Relaxed point defects in InAl3Sb4 (P-43m)

Each is one defect in a periodic cell, named by the atoms that it adds and removes. Nearby atoms may have rearranged, and its site needn't be the most stable one. Unless it was free, the lattice is the bulk crystal's, which may come from another functional.

Zn in place of one In atom (Al36In11Sb48Zn, charge -1), relaxed in r2SCAN+rVV10:
96
Lattice="6.2446 12.4892 6.2446 6.2446 6.2446 -12.4892 -6.2446 12.4892 -6.2446" pbc="T T T"
Sb 1.613 17.117 -14.121
Al 3.116 15.614 -12.492
In -0.004 18.732 -12.511
Al 3.122 21.853 -12.495
Sb 4.634 10.862 -10.879
Sb 1.613 14.101 -10.874
Sb -1.609 17.122 -10.884
Sb 4.637 17.122 -10.88
Sb 1.611 20.341 -10.882
Sb 4.64 23.364 -10.885
Al 6.273 9.323 -9.411
Al 3.127 12.476 -9.371
Al -0.005 15.605 -9.361
Al 6.254 15.617 -9.358
Al 3.125 18.73 -9.364
Al 0.005 21.857 -9.366
Al 6.256 21.855 -9.365
Al 3.131 24.978 -9.37
Al 6.217 28.138 -9.41
Sb 4.623 7.865 -7.883
Sb 1.608 10.875 -7.855
Sb 7.848 10.861 -7.874
Sb -1.639 14.109 -7.867
Sb 4.627 14.106 -7.862
Sb 1.606 17.127 -7.85
Sb 7.877 17.121 -7.855
Sb 4.629 20.354 -7.856
Sb 1.613 23.375 -7.852
Sb 4.639 26.606 -7.876
Sb 7.87 23.354 -7.845
In -0.021 12.487 -6.251
In 6.266 12.494 -6.252
Al 9.408 21.813 -6.268
In 6.239 24.974 -6.251
Al 3.128 9.36 -6.248
Al -3.166 15.567 -6.215
Al 3.123 15.612 -6.238
Al 9.413 15.65 -6.214
In -0.007 18.738 -6.225
In 6.265 18.742 -6.244
Al 3.12 21.858 -6.231
Sb -4.734 14.004 -4.735
Sb 10.977 17.22 -4.734
Sb 1.615 7.856 -4.631
Sb -1.632 10.874 -4.635
Sb 4.641 10.884 -4.64
Sb 1.607 14.095 -4.634
Sb 7.877 14.116 -4.638
Sb -1.628 17.106 -4.642
Sb 4.638 17.132 -4.635
Sb 1.606 20.36 -4.612
Sb 7.877 20.354 -4.621
Sb 4.622 23.376 -4.622
Al -3.168 12.512 -3.168
Al 9.409 18.698 -3.164
Al 3.118 6.231 -3.118
Al -0.006 9.37 -3.13
Al 3.126 12.486 -3.12
Al -0.008 15.608 -3.122
Al 6.256 15.614 -3.125
Al -3.117 18.725 -3.117
Al 3.119 18.733 -3.115
Al 6.24 21.85 -3.125
Al 0.029 21.895 -3.078
Al 3.08 24.943 -3.083
Sb 1.612 4.615 -1.613
Sb -1.618 7.86 -1.618
Sb 4.627 7.861 -1.618
Sb 1.61 10.875 -1.611
Sb -1.635 14.095 -1.634
Sb 4.633 14.109 -1.616
Sb 1.605 17.117 -1.606
Sb 7.869 17.132 -1.624
Sb -1.622 20.365 -1.623
Sb 4.613 20.362 -1.608
Sb 1.513 23.464 -1.515
In 0.001 6.235 -0.001
Al 3.13 9.372 0.01
In 0.001 12.506 -0.002
In 6.247 12.496 0.018
Al 3.125 15.61 0.012
Al 9.365 15.606 -0.004
In 6.239 18.731 -0.008
In 0.001 18.753 -0.001
Al 3.078 21.892 -0.028
Sb 1.616 7.858 1.616
Sb 4.635 10.877 1.629
Sb 1.631 14.091 1.631
Sb 7.868 14.11 1.63
Sb 4.646 17.111 1.622
Sb 1.62 20.36 1.62
Al 3.12 18.724 3.119
Al 3.169 12.514 3.168
Al 6.219 15.569 3.161
Sb 4.73 14.012 4.729
Zn 6.242 12.487 6.239
